Relaxed crystal structures

La4Bi2O9 (P1), relaxed in r2SCANh:
{"group": "P1", "cell": {"a": 5.806, "b": 5.832, "c": 9.318, "alpha": 108.81, "beta": 94.11, "gamma": 92.4}, "sites": [["La", "1a", 0, 0, 0], ["La", "1a", 0.008, 0.3594, 0.7232], ["La", "1a", 0.0474, 0.6788, 0.3612], ["La", "1a", 0.5651, 0.4935, 0.0177], ["Bi", "1a", 0.4593, 0.8427, 0.7445], ["Bi", "1a", 0.622, 0.0805, 0.3173], ["O", "1a", 0.1641, 0.6, 0.5809], ["O", "1a", 0.2704, 0.169, 0.8588], ["O", "1a", 0.2936, 0.7077, 0.9002], ["O", "1a", 0.3855, 0.7486, 0.2615], ["O", "1a", 0.7606, 0.6573, 0.8449], ["O", "1a", 0.7661, 0.1738, 0.8647], ["O", "1a", 0.8238, 0.8347, 0.1751], ["O", "1a", 0.8399, 0.3314, 0.202], ["O", "1a", 0.8511, 0.0504, 0.4918]]}

La4As2O9 (P1), relaxed in r2SCANh:
{"group": "P1", "cell": {"a": 5.833, "b": 5.782, "c": 10.007, "alpha": 115.04, "beta": 103.15, "gamma": 84.77}, "sites": [["La", "1a", 0, 0, 0], ["La", "1a", -0.0622, 0.2847, 0.7153], ["La", "1a", 0.0607, 0.7827, 0.336], ["La", "1a", 0.5698, 0.5057, -0.0083], ["As", "1a", 0.352, 0.8287, 0.7368], ["As", "1a", 0.5707, 0.125, 0.29], ["O", "1a", 0.1153, 0.8316, 0.5884], ["O", "1a", 0.2742, 0.1357, 0.875], ["O", "1a", 0.2382, 0.6435, 0.815], ["O", "1a", 0.3428, 0.8881, 0.217], ["O", "1a", 0.7796, 0.6378, 0.8748], ["O", "1a", 0.7583, 0.153, 0.8446], ["O", "1a", 0.7658, 0.9393, 0.1735], ["O", "1a", 0.9084, 0.4305, 0.167], ["O", "1a", 0.7363, 0.089, 0.4497]]}

Sc4As2O9 (P1), relaxed in r2SCANh:
{"group": "P1", "cell": {"a": 5.257, "b": 5.264, "c": 8.234, "alpha": 110.84, "beta": 95.7, "gamma": 92.48}, "sites": [["Sc", "1a", 0, 0, 0], ["Sc", "1a", 0.0221, 0.3511, 0.7468], ["Sc", "1a", 0.0741, 0.6842, 0.3669], ["Sc", "1a", 0.6268, 0.4793, 0.0139], ["As", "1a", 0.414, 0.8113, 0.7468], ["As", "1a", 0.6462, 0.0452, 0.3473], ["O", "1a", 0.1387, 0.6021, 0.5952], ["O", "1a", 0.2856, 0.1472, 0.8682], ["O", "1a", 0.3179, 0.6949, 0.9167], ["O", "1a", 0.4325, 0.7504, 0.3079], ["O", "1a", 0.8001, 0.6361, 0.8587], ["O", "1a", 0.7874, 0.1611, 0.8598], ["O", "1a", 0.8414, 0.8547, 0.189], ["O", "1a", 0.9127, 0.3595, 0.1877], ["O", "1a", 0.8881, 0.0348, 0.5116]]}

Bi2Sc4O9 (P1), relaxed in r2SCANh:
{"group": "P1", "cell": {"a": 5.343, "b": 5.331, "c": 8.108, "alpha": 110.41, "beta": 90.03, "gamma": 93.63}, "sites": [["Sc", "1a", 0, 0, 0], ["Sc", "1a", 0.0361, 0.3759, 0.7518], ["Sc", "1a", 0.0843, 0.652, 0.3641], ["Sc", "1a", 0.5564, 0.5213, 0.0171], ["Bi", "1a", 0.4871, 0.8544, 0.7275], ["Bi", "1a", 0.678, 0.0836, 0.3619], ["O", "1a", 0.1654, 0.5441, 0.5742], ["O", "1a", 0.2685, 0.2068, 0.8854], ["O", "1a", 0.2949, 0.7308, 0.9239], ["O", "1a", 0.4185, 0.681, 0.2702], ["O", "1a", 0.7694, 0.6575, 0.8332], ["O", "1a", 0.7686, 0.1997, 0.8942], ["O", "1a", 0.8644, 0.7839, 0.1706], ["O", "1a", 0.9247, 0.2922, 0.2323], ["O", "1a", 0.9419, 0.0173, 0.5329]]}

La4Sb2O9 (P1), relaxed in r2SCANh:
{"group": "P1", "cell": {"a": 5.846, "b": 5.82, "c": 9.458, "alpha": 109.77, "beta": 96, "gamma": 91.24}, "sites": [["La", "1a", 0, 0, 0], ["La", "1a", -0.0134, 0.3479, 0.7223], ["La", "1a", 0.0366, 0.7036, 0.3592], ["La", "1a", 0.5816, 0.4831, 0.0089], ["Sb", "1a", 0.4074, 0.8229, 0.7356], ["Sb", "1a", 0.5954, 0.078, 0.3114], ["O", "1a", 0.1237, 0.6519, 0.5957], ["O", "1a", 0.2723, 0.1411, 0.8438], ["O", "1a", 0.298, 0.6912, 0.8863], ["O", "1a", 0.3799, 0.7941, 0.2741], ["O", "1a", 0.7831, 0.6438, 0.8638], ["O", "1a", 0.7745, 0.1674, 0.8594], ["O", "1a", 0.7973, 0.8684, 0.1786], ["O", "1a", 0.8831, 0.3708, 0.1815], ["O", "1a", 0.8076, 0.0698, 0.482]]}

Lu4As2O9 (P1), relaxed in r2SCANh:
{"group": "P1", "cell": {"a": 5.462, "b": 5.464, "c": 8.626, "alpha": 110.67, "beta": 96.7, "gamma": 92.18}, "sites": [["Lu", "1a", 0, 0, 0], ["Lu", "1a", 0.0105, 0.35, 0.7396], ["Lu", "1a", 0.0729, 0.6981, 0.3664], ["Lu", "1a", 0.6142, 0.4772, 0.0125], ["As", "1a", 0.4031, 0.8176, 0.7508], ["As", "1a", 0.6387, 0.0442, 0.3339], ["O", "1a", 0.1359, 0.6289, 0.6013], ["O", "1a", 0.2834, 0.1431, 0.8632], ["O", "1a", 0.3105, 0.6974, 0.9086], ["O", "1a", 0.4302, 0.7637, 0.2976], ["O", "1a", 0.7915, 0.6381, 0.861], ["O", "1a", 0.783, 0.16, 0.8554], ["O", "1a", 0.8314, 0.862, 0.1892], ["O", "1a", 0.9075, 0.3651, 0.1852], ["O", "1a", 0.8645, 0.0443, 0.4996]]}
